Relaxed structures: I41/amd Sn(100) on P-4m2 AlInAs2(100) [zincblende (110)]

4 cells of Sn(100) on 3 of AlInAs2(100), with [010] along [001]; the film is strained by +1.1% and −2.5% in the plane and +0.2% along its normal. The learned potential PET-MAD placed the film on the substrate, for up to three pairs of terminations. DFT then relaxed up to 6 Å on each side of the interface, with the rest of the substrate held and the rest of the film rigid, and the same atoms of each slab alone.

The interface (Al18As36In18Sn32), relaxed in r2SCAN+rVV10:
104
Lattice="0 5.8982 0 -12.4194 0 0 0 0 48" pbc="T T F"
As -10.351 4.077 6.888
As -6.212 4.077 6.888
As -2.072 4.077 6.888
In -8.281 5.458 7.542
In -4.142 5.458 7.542
In -0.002 5.458 7.542
As -8.278 1.599 9.134
As -4.139 1.599 9.134
As 0.001 1.599 9.134
Al -10.348 2.947 9.069
Al -6.208 2.947 9.069
Al -2.068 2.947 9.069
As -10.346 4.267 11.191
As -6.206 4.267 11.191
As -2.066 4.267 11.191
In -12.415 5.884 11.229
In -8.275 5.884 11.229
In -4.136 5.884 11.229
As -8.28 1.601 13.275
As -4.14 1.601 13.275
As 0 1.601 13.275
Al -10.35 2.949 13.275
Al -6.21 2.949 13.275
Al -2.07 2.949 13.275
In -8.28 0 15.345
In -4.14 0 15.345
In 0 0 15.345
As -10.35 4.297 15.345
As -6.21 4.297 15.345
As -2.07 4.297 15.345
As -8.28 1.601 17.415
As -4.14 1.601 17.415
As 0 1.601 17.415
Al -10.35 2.949 17.415
Al -6.21 2.949 17.415
Al -2.07 2.949 17.415
In -8.28 0 19.485
In -4.14 0 19.485
In 0 0 19.485
As -10.35 4.297 19.485
As -6.21 4.297 19.485
As -2.07 4.297 19.485
As -8.28 1.601 21.554
As -4.14 1.601 21.554
As 0 1.601 21.554
Al -10.35 2.949 21.554
Al -6.21 2.949 21.554
Al -2.07 2.949 21.554
In -8.28 0 23.624
In -4.14 0 23.624
In 0 0 23.624
As -10.35 4.297 23.624
As -6.21 4.297 23.624
As -2.07 4.297 23.624
Al -10.34 2.91 25.649
As -8.26 1.586 25.71
As -4.155 1.577 25.726
As -0.013 1.612 25.681
Al -2.098 2.94 25.678
Al -6.2 2.954 25.701
As -10.351 4.295 27.661
As -2.095 4.351 27.698
In -12.412 5.864 27.709
As -6.198 4.278 27.801
In -8.278 5.853 27.77
In -4.16 0.045 27.872
Al -10.353 2.909 29.656
Al -1.972 3.011 29.728
As -12.402 1.549 29.771
As -8.354 1.485 29.877
As -4.093 1.706 29.936
Al -6.314 2.923 29.87
Sn -10.115 4.022 32.223
Sn -0.88 4.03 32.165
Sn -6.969 4.07 32.317
Sn -9.512 1.011 32.416
Sn -0.314 1.026 32.435
Sn -3.399 0.993 32.487
Sn -3.907 3.974 32.761
Sn -6.45 1.056 32.926
Sn -10.925 3.991 35.105
Sn -1.659 4.015 35.1
Sn -7.842 3.968 35.311
Sn -11.4 1.039 35.414
Sn -8.298 1.017 35.398
Sn -5.101 1.049 35.579
Sn -2.043 1.064 35.558
Sn -4.786 4 35.579
Sn -9.443 1.046 38.36
Sn -6.338 1.046 38.36
Sn -3.233 1.046 38.36
Sn -0.128 1.046 38.36
Sn -9.85 3.995 38.359
Sn -6.745 3.995 38.359
Sn -3.64 3.995 38.359
Sn -0.536 3.995 38.359
Sn -11.296 1.052 41.144
Sn -8.191 1.052 41.144
Sn -5.086 1.052 41.144
Sn -1.981 1.052 41.144
Sn -11.152 3.999 41.131
Sn -8.047 3.999 41.131
Sn -4.942 3.999 41.131
Sn -1.837 3.999 41.131

The strained slab of I41/amd Sn(100) alone (Sn32), relaxed in r2SCAN+rVV10:
32
Lattice="0 5.8982 0 -12.4194 0 0 0 0 21.6" pbc="T T F"
Sn -9.638 3.991 6.546
Sn -0.324 3.995 6.543
Sn -9.603 1.045 6.565
Sn -6.501 1.046 6.55
Sn -3.397 1.046 6.561
Sn -0.294 1.048 6.557
Sn -6.533 3.992 6.556
Sn -3.429 3.993 6.551
Sn -11.272 1.036 9.311
Sn -8.163 1.036 9.309
Sn -5.063 1.036 9.302
Sn -1.956 1.037 9.309
Sn -11.073 3.985 9.3
Sn -7.969 3.986 9.303
Sn -4.863 3.986 9.305
Sn -1.759 3.986 9.293
Sn -9.408 1.036 12.273
Sn -6.303 1.036 12.273
Sn -3.198 1.036 12.273
Sn -0.093 1.036 12.273
Sn -9.816 3.985 12.272
Sn -6.711 3.985 12.272
Sn -3.606 3.985 12.272
Sn -0.501 3.985 12.272
Sn -11.117 3.989 15.044
Sn -8.012 3.989 15.044
Sn -4.907 3.989 15.044
Sn -1.802 3.989 15.044
Sn -11.261 1.042 15.056
Sn -8.156 1.042 15.056
Sn -5.051 1.042 15.056
Sn -1.947 1.042 15.056

The interface (Al18As36In18Sn32), relaxed in r2SCAN+rVV10:
104
Lattice="0 5.8982 0 -12.4194 0 0 0 0 48" pbc="T T F"
As -8.284 1.471 6.792
As -4.144 1.471 6.792
As -0.004 1.471 6.792
Al -10.353 2.555 7.534
Al -6.213 2.555 7.534
Al -2.074 2.555 7.534
In -12.418 0.035 9.023
In -8.278 0.035 9.023
In -4.138 0.035 9.023
As -10.349 4.321 9.202
As -6.209 4.321 9.202
As -2.07 4.321 9.202
As -8.28 1.577 11.189
As -4.14 1.577 11.189
As 0 1.577 11.189
Al -10.35 2.933 11.244
Al -6.21 2.933 11.244
Al -2.07 2.933 11.244
In -8.28 0 13.287
In -4.14 0 13.287
In 0 0 13.287
As -10.35 4.297 13.287
As -6.21 4.297 13.287
As -2.07 4.297 13.287
As -8.28 1.601 15.357
As -4.14 1.601 15.357
As 0 1.601 15.357
Al -10.35 2.949 15.357
Al -6.21 2.949 15.357
Al -2.07 2.949 15.357
In -8.28 0 17.427
In -4.14 0 17.427
In 0 0 17.427
As -10.35 4.297 17.427
As -6.21 4.297 17.427
As -2.07 4.297 17.427
As -8.28 1.601 19.497
As -4.14 1.601 19.497
As 0 1.601 19.497
Al -10.35 2.949 19.497
Al -6.21 2.949 19.497
Al -2.07 2.949 19.497
In -8.28 0 21.566
In -4.14 0 21.566
In 0 0 21.566
As -10.35 4.297 21.566
As -6.21 4.297 21.566
As -2.07 4.297 21.566
As -8.28 1.601 23.636
As -4.14 1.601 23.636
As 0 1.601 23.636
Al -10.35 2.949 23.636
Al -6.21 2.949 23.636
Al -2.07 2.949 23.636
In -4.131 0.032 25.742
In -0.025 0.002 25.717
As -10.358 4.326 25.663
As -6.181 4.3 25.697
As -2.088 4.298 25.705
In -8.261 5.873 25.685
As -8.28 1.622 27.714
Al -10.345 2.945 27.688
As -0.008 1.656 27.757
Al -6.208 2.937 27.755
Al -2.075 2.984 27.798
As -4.133 1.599 27.86
As -10.341 4.274 29.716
In -8.269 5.869 29.708
In -12.341 0.091 29.831
As -2.016 4.372 29.84
As -6.264 4.177 29.852
In -4.223 5.852 29.93
Sn -10.996 0.836 32.395
Sn -10.579 3.747 32.4
Sn -1.282 3.68 32.406
Sn -7.853 0.845 32.465
Sn -7.365 3.746 32.467
Sn -4.771 0.889 32.618
Sn -1.674 0.757 32.805
Sn -4.295 3.784 33.018
Sn -11.985 0.843 35.216
Sn -8.837 0.825 35.273
Sn -5.764 0.798 35.545
Sn -6.124 3.748 35.489
Sn -9.218 3.774 35.498
Sn -2.682 0.82 35.628
Sn -12.289 3.791 35.601
Sn -2.912 3.767 35.638
Sn -10.76 0.815 38.432
Sn -7.655 0.815 38.432
Sn -4.55 0.815 38.432
Sn -1.445 0.815 38.432
Sn -10.352 3.764 38.434
Sn -7.247 3.764 38.434
Sn -4.143 3.764 38.434
Sn -1.038 3.764 38.434
Sn -12.061 0.819 41.205
Sn -8.957 0.819 41.205
Sn -5.852 0.819 41.205
Sn -2.747 0.819 41.205
Sn -12.206 3.77 41.217
Sn -9.101 3.77 41.217
Sn -5.996 3.77 41.217
Sn -2.891 3.77 41.217
